Relaxed structures from a DFT study of Pt(CH2CHCH2) adsorbed on Si-terminated PtSi(011) (axes b < a < c)

They can include metastable forms and reference structures, such as a clean host or a free molecule. Learned potentials proposed many of the starting structures, and made any amorphous part.

A slab (C3H5Pt49Si48), relaxed in rev-vdW-DF2 with the first 48 atoms held:
105
Lattice="13.2958 0 0 -5.9615 11.8844 0 0 0 25" pbc="T T F"
Si 6.135 1.099 6
Si 12.101 1.52 6
Si 1.321 4.07 6
Si 7.286 4.491 6
Si -3.494 7.041 6
Si 2.472 7.462 6
Si 4.988 10.012 6
Si -2.342 10.433 6
Pt 3.877 0.831 6.859
Pt 8.06 2.352 6.859
Pt -0.938 3.802 6.859
Pt 3.245 5.323 6.859
Pt 7.544 6.773 6.859
Pt -1.569 8.294 6.859
Pt 2.729 9.744 6.859
Pt 6.912 11.265 6.859
Pt 10.164 0.376 7.21
Pt 1.167 1.826 7.21
Pt 5.35 3.347 7.21
Pt 9.648 4.797 7.21
Pt 0.535 6.318 7.21
Pt 4.834 7.768 7.21
Pt -4.279 9.289 7.21
Pt 0.019 10.739 7.21
Si 7.906 0.108 8.069
Si 10.422 2.658 8.069
Si 3.091 3.079 8.069
Si 5.607 5.629 8.069
Si -1.723 6.051 8.069
Si 0.793 8.601 8.069
Si 6.758 9.022 8.069
Si -4.021 11.572 8.069
Si 4.608 0.151 9.099
Si 7.124 2.701 9.099
Si -0.206 3.122 9.099
Si 2.31 5.672 9.099
Si 8.275 6.093 9.099
Si -2.505 8.643 9.099
Si 3.461 9.065 9.099
Si 5.977 11.615 9.099
Pt 0.567 0.984 9.958
Pt 4.866 2.433 9.958
Pt 9.049 3.955 9.958
Pt 0.051 5.405 9.958
Pt 4.234 6.926 9.958
Pt 8.533 8.376 9.958
Pt -0.58 9.897 9.958
Pt 3.719 11.347 9.958
Pt 6.955 0.493 10.207
Pt 11.187 1.958 10.286
Pt 2.137 3.454 10.282
Pt 6.342 4.935 10.293
Pt -2.669 6.412 10.273
Pt 1.547 7.896 10.278
Pt 5.804 9.383 10.256
Pt -3.275 10.873 10.251
Si 1.753 10.195 11.044
Si 2.808 1.304 11.117
Si 8.952 1.649 11.083
Si -1.961 4.269 11.13
Si 6.507 7.244 11.12
Si -0.682 7.572 11.146
Si 7.787 10.55 11.12
Si 4.115 4.617 11.157
Si 5.479 1.613 12.221
Si -0.442 1.236 12.305
Si 8.079 4.219 12.267
Si 0.723 4.65 12.323
Si 3.206 7.129 12.316
Si 9.195 7.57 12.284
Si -1.629 10.135 12.289
Si 4.374 10.542 12.304
Pt 0.451 11.331 12.781
Pt 5.191 8.355 13.036
Pt 10.529 0.927 13.122
Pt 1.515 2.454 13.118
Pt 5.764 3.868 13.058
Pt 10.044 5.424 13.051
Pt 0.878 6.94 13.144
Pt -3.962 9.845 13.051
Pt 3.453 0.374 13.159
Pt 7.915 1.938 13.176
Pt -1.24 3.4 13.216
Pt 7.224 6.337 13.192
Pt -1.782 7.882 13.241
Pt 2.424 9.336 13.182
Pt 6.675 10.815 13.204
Pt 3.043 4.844 13.269
Si 0.153 9.259 14.135
Si 2.577 11.627 14.136
Si 1.242 0.177 14.182
Si 9.797 3.151 14.167
Si -1.002 5.704 14.184
Si 4.981 6.066 14.163
Si 7.444 8.634 14.16
Si 3.743 2.669 14.301
Pt 5.728 1.38 14.731
C -0.198 10.187 15.796
H -1.296 10.249 15.881
C 0.427 11.592 15.956
C 1.975 11.577 15.956
H 8.33 0.594 16.453
H 2.366 10.692 16.492
H 0.151 9.547 16.631
H 6.024 0.129 16.912

A slab (C3H5Pt49Si48), relaxed in rev-vdW-DF2 with the first 48 atoms held:
105
Lattice="13.2958 0 0 -5.9615 11.8844 0 0 0 25" pbc="T T F"
Si 6.135 1.099 6
Si 12.101 1.52 6
Si 1.321 4.07 6
Si 7.286 4.491 6
Si -3.494 7.041 6
Si 2.472 7.462 6
Si 4.988 10.012 6
Si -2.342 10.433 6
Pt 3.877 0.831 6.859
Pt 8.06 2.352 6.859
Pt -0.938 3.802 6.859
Pt 3.245 5.323 6.859
Pt 7.544 6.773 6.859
Pt -1.569 8.294 6.859
Pt 2.729 9.744 6.859
Pt 6.912 11.265 6.859
Pt 10.164 0.376 7.21
Pt 1.167 1.826 7.21
Pt 5.35 3.347 7.21
Pt 9.648 4.797 7.21
Pt 0.535 6.318 7.21
Pt 4.834 7.768 7.21
Pt -4.279 9.289 7.21
Pt 0.019 10.739 7.21
Si 7.906 0.108 8.069
Si 10.422 2.658 8.069
Si 3.091 3.079 8.069
Si 5.607 5.629 8.069
Si -1.723 6.051 8.069
Si 0.793 8.601 8.069
Si 6.758 9.022 8.069
Si -4.021 11.572 8.069
Si 4.608 0.151 9.099
Si 7.124 2.701 9.099
Si -0.206 3.122 9.099
Si 2.31 5.672 9.099
Si 8.275 6.093 9.099
Si -2.505 8.643 9.099
Si 3.461 9.065 9.099
Si 5.977 11.615 9.099
Pt 0.567 0.984 9.958
Pt 4.866 2.433 9.958
Pt 9.049 3.955 9.958
Pt 0.051 5.405 9.958
Pt 4.234 6.926 9.958
Pt 8.533 8.376 9.958
Pt -0.58 9.897 9.958
Pt 3.719 11.347 9.958
Pt -2.683 6.411 10.246
Pt 6.953 0.467 10.267
Pt 11.177 1.968 10.262
Pt 2.137 3.441 10.259
Pt 6.358 4.936 10.253
Pt 1.559 7.904 10.272
Pt 5.804 9.387 10.277
Pt -3.279 10.889 10.266
Si 2.852 1.303 11.121
Si 8.945 1.64 11.12
Si -1.95 4.26 11.105
Si 4.125 4.607 11.123
Si 6.504 7.243 11.125
Si -0.678 7.584 11.068
Si 1.701 10.211 11.12
Si 7.781 10.562 11.143
Si -0.414 1.197 12.298
Si 5.552 1.631 12.28
Si 8.046 4.168 12.304
Si 0.739 4.591 12.307
Si 3.244 7.158 12.297
Si 9.186 7.547 12.277
Si -1.54 10.146 12.267
Si 4.398 10.555 12.278
Pt -3.851 9.908 12.948
Pt 10.56 0.97 13.033
Pt 5.707 3.922 13.028
Pt 10.071 5.352 12.976
Pt 1.563 2.406 13.059
Pt 0.923 6.879 13.078
Pt 5.2 8.381 13.1
Pt 0.421 11.333 13.062
Pt 3.613 0.435 13.195
Pt 7.85 1.88 13.204
Pt -1.203 3.385 13.205
Pt 3.033 4.865 13.22
Pt 7.193 6.311 13.169
Pt -1.727 7.844 13.154
Pt 2.448 9.336 13.192
Pt 6.691 10.799 13.261
Si 1.337 0.105 14.116
Si 9.801 3.122 14.142
Si 0.172 9.067 14.123
Si 3.831 2.711 14.185
Si -1.04 5.712 14.158
Si 4.968 6.109 14.162
Si 2.703 11.628 14.189
Si 7.354 8.685 14.292
Pt 9.351 7.64 14.802
C -1.331 5.82 16.071
H -1.685 4.821 16.371
C -2.32 6.88 16.454
H -0.359 6.006 16.552
H 9.227 5.623 16.669
C 9.615 6.645 16.717
H -1.895 7.84 16.759
H 9.093 7.314 17.405

A slab (C3H5Pt49Si48), relaxed in rev-vdW-DF2 with the first 48 atoms held:
105
Lattice="13.2958 0 0 -5.9615 11.8844 0 0 0 25" pbc="T T F"
Si 6.135 1.099 6
Si 12.101 1.52 6
Si 1.321 4.07 6
Si 7.286 4.491 6
Si -3.494 7.041 6
Si 2.472 7.462 6
Si 4.988 10.012 6
Si -2.342 10.433 6
Pt 3.877 0.831 6.859
Pt 8.06 2.352 6.859
Pt -0.938 3.802 6.859
Pt 3.245 5.323 6.859
Pt 7.544 6.773 6.859
Pt -1.569 8.294 6.859
Pt 2.729 9.744 6.859
Pt 6.912 11.265 6.859
Pt 10.164 0.376 7.21
Pt 1.167 1.826 7.21
Pt 5.35 3.347 7.21
Pt 9.648 4.797 7.21
Pt 0.535 6.318 7.21
Pt 4.834 7.768 7.21
Pt -4.279 9.289 7.21
Pt 0.019 10.739 7.21
Si 7.906 0.108 8.069
Si 10.422 2.658 8.069
Si 3.091 3.079 8.069
Si 5.607 5.629 8.069
Si -1.723 6.051 8.069
Si 0.793 8.601 8.069
Si 6.758 9.022 8.069
Si -4.021 11.572 8.069
Si 4.608 0.151 9.099
Si 7.124 2.701 9.099
Si -0.206 3.122 9.099
Si 2.31 5.672 9.099
Si 8.275 6.093 9.099
Si -2.505 8.643 9.099
Si 3.461 9.065 9.099
Si 5.977 11.615 9.099
Pt 0.567 0.984 9.958
Pt 4.866 2.433 9.958
Pt 9.049 3.955 9.958
Pt 0.051 5.405 9.958
Pt 4.234 6.926 9.958
Pt 8.533 8.376 9.958
Pt -0.58 9.897 9.958
Pt 3.719 11.347 9.958
Pt 11.18 1.957 10.248
Pt 2.142 3.443 10.232
Pt -3.263 10.93 10.202
Pt 6.957 0.465 10.279
Pt 6.355 4.942 10.268
Pt -2.675 6.393 10.262
Pt 1.555 7.909 10.279
Pt 5.786 9.383 10.272
Si 8.96 1.63 11.125
Si -1.957 4.242 11.111
Si 4.118 4.611 11.116
Si 6.492 7.245 11.141
Si -0.685 7.57 11.122
Si 1.725 10.209 11.13
Si 7.701 10.652 11.091
Si 2.819 1.306 11.174
Si 9.185 7.443 12.233
Si -1.546 10.126 12.24
Si 5.492 1.599 12.304
Si 8.012 4.147 12.287
Si 0.695 4.667 12.291
Si 3.24 7.205 12.299
Si 4.437 10.527 12.314
Si -0.342 1.152 12.481
Pt -3.888 9.784 12.604
Pt 10.573 0.954 13.037
Pt 1.547 2.53 12.958
Pt 5.682 3.915 13.042
Pt 10.02 5.319 13.033
Pt 0.897 6.946 13.122
Pt 5.238 8.343 13.117
Pt 0.372 11.3 13.079
Pt 7.815 1.85 13.189
Pt -1.234 3.381 13.198
Pt 3.026 4.947 13.2
Pt 7.24 6.328 13.208
Pt -1.814 7.81 13.208
Pt 2.446 9.359 13.24
Pt 3.502 0.406 13.268
Pt 6.767 10.75 13.291
Si 3.707 2.705 14.079
Si 9.77 3.083 14.15
Si -0.996 5.661 14.177
Si 4.969 6.109 14.174
Si 0.125 9.079 14.163
Si 2.695 11.621 14.154
Si 7.567 8.606 14.292
Si -4.325 11.183 14.536
Pt -3.563 9.021 15.256
C -0.346 9.135 16.019
H -1.72 10.827 16.232
H -0.285 8.086 16.359
C -1.68 9.738 16.351
H 0.45 9.704 16.535
C -2.656 9.132 17.181
H -2.47 8.122 17.565
H -3.295 9.755 17.81

A slab (C3H5Pt49Si48), relaxed in rev-vdW-DF2 with the first 48 atoms held:
105
Lattice="13.2958 0 0 -5.9615 11.8844 0 0 0 25" pbc="T T F"
Si 6.135 1.099 6
Si 12.101 1.52 6
Si 1.321 4.07 6
Si 7.286 4.491 6
Si -3.494 7.041 6
Si 2.472 7.462 6
Si 4.988 10.012 6
Si -2.342 10.433 6
Pt 3.877 0.831 6.859
Pt 8.06 2.352 6.859
Pt -0.938 3.802 6.859
Pt 3.245 5.323 6.859
Pt 7.544 6.773 6.859
Pt -1.569 8.294 6.859
Pt 2.729 9.744 6.859
Pt 6.912 11.265 6.859
Pt 10.164 0.376 7.21
Pt 1.167 1.826 7.21
Pt 5.35 3.347 7.21
Pt 9.648 4.797 7.21
Pt 0.535 6.318 7.21
Pt 4.834 7.768 7.21
Pt -4.279 9.289 7.21
Pt 0.019 10.739 7.21
Si 7.906 0.108 8.069
Si 10.422 2.658 8.069
Si 3.091 3.079 8.069
Si 5.607 5.629 8.069
Si -1.723 6.051 8.069
Si 0.793 8.601 8.069
Si 6.758 9.022 8.069
Si -4.021 11.572 8.069
Si 4.608 0.151 9.099
Si 7.124 2.701 9.099
Si -0.206 3.122 9.099
Si 2.31 5.672 9.099
Si 8.275 6.093 9.099
Si -2.505 8.643 9.099
Si 3.461 9.065 9.099
Si 5.977 11.615 9.099
Pt 0.567 0.984 9.958
Pt 4.866 2.433 9.958
Pt 9.049 3.955 9.958
Pt 0.051 5.405 9.958
Pt 4.234 6.926 9.958
Pt 8.533 8.376 9.958
Pt -0.58 9.897 9.958
Pt 3.719 11.347 9.958
Pt 2.131 3.439 10.249
Pt 6.951 0.468 10.259
Pt 11.175 1.969 10.258
Pt 6.373 4.934 10.273
Pt -2.677 6.415 10.278
Pt 1.536 7.917 10.263
Pt 5.807 9.381 10.267
Pt -3.265 10.883 10.264
Si 2.862 1.29 11.108
Si 8.939 1.637 11.118
Si -1.979 4.275 11.131
Si 4.137 4.613 11.07
Si 6.516 7.24 11.123
Si -0.697 7.59 11.142
Si 1.703 10.216 11.122
Si 7.799 10.552 11.121
Si -0.426 1.196 12.297
Si 5.553 1.628 12.307
Si 8.067 4.191 12.3
Si 0.715 4.596 12.268
Si 3.267 7.186 12.272
Si 9.216 7.58 12.284
Si -1.564 10.119 12.298
Si 4.403 10.544 12.28
Pt 10.528 0.945 13.025
Pt 1.589 2.389 12.995
Pt 0.946 6.953 12.965
Pt -3.887 9.884 13.034
Pt 5.737 3.913 13.076
Pt 3.08 4.886 13.146
Pt 10.032 5.408 13.103
Pt 5.239 8.371 13.056
Pt 0.409 11.33 13.063
Pt 3.606 0.42 13.21
Pt 7.854 1.897 13.215
Pt -1.275 3.33 13.174
Pt 7.264 6.36 13.194
Pt 2.456 9.352 13.2
Pt 6.707 10.801 13.208
Pt -1.789 7.835 13.254
Si 1.321 0.156 14.15
Si 4.987 6.106 14.129
Si 0.18 9.04 14.137
Si 3.776 2.749 14.158
Si 9.795 3.136 14.157
Si 7.512 8.653 14.186
Si 2.685 11.629 14.176
Si -1.089 5.717 14.285
Pt 0.854 4.55 14.796
C 3.558 2.93 16.073
H 4.346 3.638 16.378
H 3.76 1.957 16.546
C 2.201 3.436 16.469
H 2.676 5.538 16.635
C 1.891 4.781 16.712
H 1.485 2.674 16.791
H 1.067 5.02 17.388
